Relaxed structures from a DFT study of CHNCH adsorbed on Si-terminated CoSi2(111)

They can include metastable forms and reference structures, such as a clean host or a free molecule. Learned potentials proposed many of the starting structures, and made any amorphous part.

A slab (C2Co36H2NSi72), relaxed in rev-vdW-DF2 with the first 54 atoms held:
113
Lattice="11.3475 0 0 -5.6737 9.8272 0 0 0 27.5" pbc="T T F"
Si 0 2.184 6
Si 3.783 2.184 6
Si 7.565 2.184 6
Si -1.891 5.46 6
Si 1.891 5.46 6
Si 5.674 5.46 6
Si -3.782 8.735 6
Si 0 8.735 6
Si 3.783 8.735 6
Co 1.891 1.092 6.772
Co 5.674 1.092 6.772
Co 9.456 1.092 6.772
Co 0 4.368 6.772
Co 3.783 4.368 6.772
Co 7.565 4.368 6.772
Co -1.891 7.643 6.772
Co 1.891 7.643 6.772
Co 5.674 7.643 6.772
Si 0 0 7.544
Si 3.783 0 7.544
Si 7.565 0 7.544
Si -1.891 3.276 7.544
Si 1.891 3.276 7.544
Si 5.674 3.276 7.544
Si -3.783 6.552 7.544
Si 0 6.552 7.544
Si 3.783 6.552 7.544
Si 1.891 1.092 9.088
Si 5.674 1.092 9.088
Si 9.456 1.092 9.088
Si 0 4.368 9.088
Si 3.783 4.368 9.088
Si 7.565 4.368 9.088
Si -1.891 7.643 9.088
Si 1.891 7.643 9.088
Si 5.674 7.643 9.088
Co 0 0 9.861
Co 3.783 0 9.861
Co 7.565 0 9.861
Co -1.891 3.276 9.861
Co 1.891 3.276 9.861
Co 5.674 3.276 9.861
Co -3.783 6.552 9.861
Co 0 6.552 9.861
Co 3.783 6.552 9.861
Si 0 2.184 10.633
Si 3.783 2.184 10.633
Si 7.565 2.184 10.633
Si -1.891 5.46 10.633
Si 1.891 5.46 10.633
Si 5.674 5.46 10.633
Si -3.782 8.735 10.633
Si 0 8.735 10.633
Si 3.783 8.735 10.633
Si -1.861 3.256 12.181
Si 1.922 3.255 12.191
Si 5.709 3.255 12.193
Si -3.754 6.526 12.187
Si 0.025 6.529 12.194
Si 3.811 6.532 12.191
Si -5.64 9.803 12.192
Si -1.863 9.803 12.189
Si 1.921 9.811 12.192
Co 0.032 2.162 12.94
Co 3.811 2.16 12.939
Co 7.598 2.165 12.942
Co 1.917 5.442 12.935
Co 5.694 5.441 12.937
Co 0.026 8.719 12.94
Co 3.807 8.718 12.928
Co -1.863 5.438 12.952
Co -3.753 8.71 12.957
Si 1.917 1.073 13.706
Si 5.699 1.078 13.71
Si 9.482 1.077 13.707
Si 0.02 4.35 13.702
Si 3.803 4.351 13.705
Si 7.581 4.357 13.713
Si -1.865 7.623 13.7
Si 1.914 7.628 13.708
Si 5.694 7.625 13.7
Si 0.044 2.154 15.246
Si 3.798 2.166 15.248
Si 1.905 5.445 15.247
Si 3.804 8.732 15.24
Si 7.603 2.171 15.255
Si -1.916 5.422 15.272
Si 5.69 5.437 15.261
Si -3.762 8.708 15.287
Si 0.034 8.725 15.254
Co 1.918 1.072 16.016
Co 5.705 1.082 16.019
Co 9.482 1.096 16.01
Co -0.006 4.347 16
Co 7.527 4.328 16.04
Co 3.782 4.356 16.01
Co -1.848 7.623 15.987
Co 1.924 7.636 16.012
Co 5.675 7.631 15.991
Si 0.044 6.535 16.642
Si 1.892 3.274 16.679
Si 5.632 3.252 16.668
Si 3.791 6.541 16.692
Si 7.541 6.553 16.728
Si -1.862 9.82 16.668
Si 1.919 9.816 16.678
Si 5.678 9.811 16.675
Si -1.843 3.262 16.76
C 8.202 3.937 17.993
H 7.768 3.079 18.534
C -3.149 6.247 18.496
N 8.392 5.015 18.82
H -2.888 7.03 19.217

A slab (C2Co36H2NSi72), relaxed in rev-vdW-DF2 with the first 54 atoms held:
113
Lattice="11.3475 0 0 -5.6737 9.8272 0 0 0 27.5" pbc="T T F"
Si 0 2.184 6
Si 3.783 2.184 6
Si 7.565 2.184 6
Si -1.891 5.46 6
Si 1.891 5.46 6
Si 5.674 5.46 6
Si -3.782 8.735 6
Si 0 8.735 6
Si 3.783 8.735 6
Co 1.891 1.092 6.772
Co 5.674 1.092 6.772
Co 9.456 1.092 6.772
Co 0 4.368 6.772
Co 3.783 4.368 6.772
Co 7.565 4.368 6.772
Co -1.891 7.643 6.772
Co 1.891 7.643 6.772
Co 5.674 7.643 6.772
Si 0 0 7.544
Si 3.783 0 7.544
Si 7.565 0 7.544
Si -1.891 3.276 7.544
Si 1.891 3.276 7.544
Si 5.674 3.276 7.544
Si -3.783 6.552 7.544
Si 0 6.552 7.544
Si 3.783 6.552 7.544
Si 1.891 1.092 9.088
Si 5.674 1.092 9.088
Si 9.456 1.092 9.088
Si 0 4.368 9.088
Si 3.783 4.368 9.088
Si 7.565 4.368 9.088
Si -1.891 7.643 9.088
Si 1.891 7.643 9.088
Si 5.674 7.643 9.088
Co 0 0 9.861
Co 3.783 0 9.861
Co 7.565 0 9.861
Co -1.891 3.276 9.861
Co 1.891 3.276 9.861
Co 5.674 3.276 9.861
Co -3.783 6.552 9.861
Co 0 6.552 9.861
Co 3.783 6.552 9.861
Si 0 2.184 10.633
Si 3.783 2.184 10.633
Si 7.565 2.184 10.633
Si -1.891 5.46 10.633
Si 1.891 5.46 10.633
Si 5.674 5.46 10.633
Si -3.782 8.735 10.633
Si 0 8.735 10.633
Si 3.783 8.735 10.633
Si -1.875 3.266 12.19
Si 1.921 3.263 12.183
Si 5.718 3.267 12.19
Si -3.753 6.533 12.188
Si 0.024 6.539 12.196
Si 3.817 6.538 12.194
Si -5.65 9.804 12.184
Si -1.862 9.803 12.185
Si 1.919 9.786 12.205
Co 0.011 2.174 12.918
Co 3.829 2.175 12.916
Co 7.593 2.151 12.937
Co 1.917 5.448 12.93
Co -1.871 5.454 12.94
Co 5.707 5.454 12.941
Co -3.759 8.708 12.93
Co 0.007 8.709 12.974
Co 3.825 8.709 12.977
Si 1.915 1.091 13.63
Si 5.693 1.072 13.72
Si 9.482 1.072 13.72
Si 7.587 4.344 13.71
Si 0.016 4.365 13.7
Si 3.807 4.365 13.699
Si 1.912 7.629 13.724
Si -1.885 7.624 13.766
Si 5.71 7.624 13.77
Si 7.587 2.11 15.249
Si 0.004 2.212 15.217
Si 3.822 2.21 15.216
Si 1.914 5.443 15.243
Si -3.762 8.774 15.201
Si -1.878 5.446 15.25
Si 5.702 5.446 15.252
Si -0.035 8.696 15.312
Si 3.86 8.696 15.313
Co 1.912 1.149 15.883
Co 5.663 1.051 16.033
Co 9.509 1.051 16.033
Co 7.586 4.276 16.009
Co 0.006 4.371 16.007
Co 3.817 4.37 16.007
Co 1.913 7.63 16.023
Co -1.968 7.62 16.15
Co 5.79 7.621 16.154
Si 0.116 0.074 16.735
Si 3.704 0.074 16.733
Si -1.862 3.241 16.693
Si 5.678 3.239 16.69
Si 1.908 3.289 16.662
Si 7.583 6.375 16.683
Si 0.017 6.528 16.686
Si 3.797 6.526 16.688
Si 1.905 9.818 16.68
C -2.535 8.548 18.052
C 6.353 8.546 18.056
N -3.764 8.535 18.565
H -1.755 8.355 18.801
H 5.574 8.362 18.808
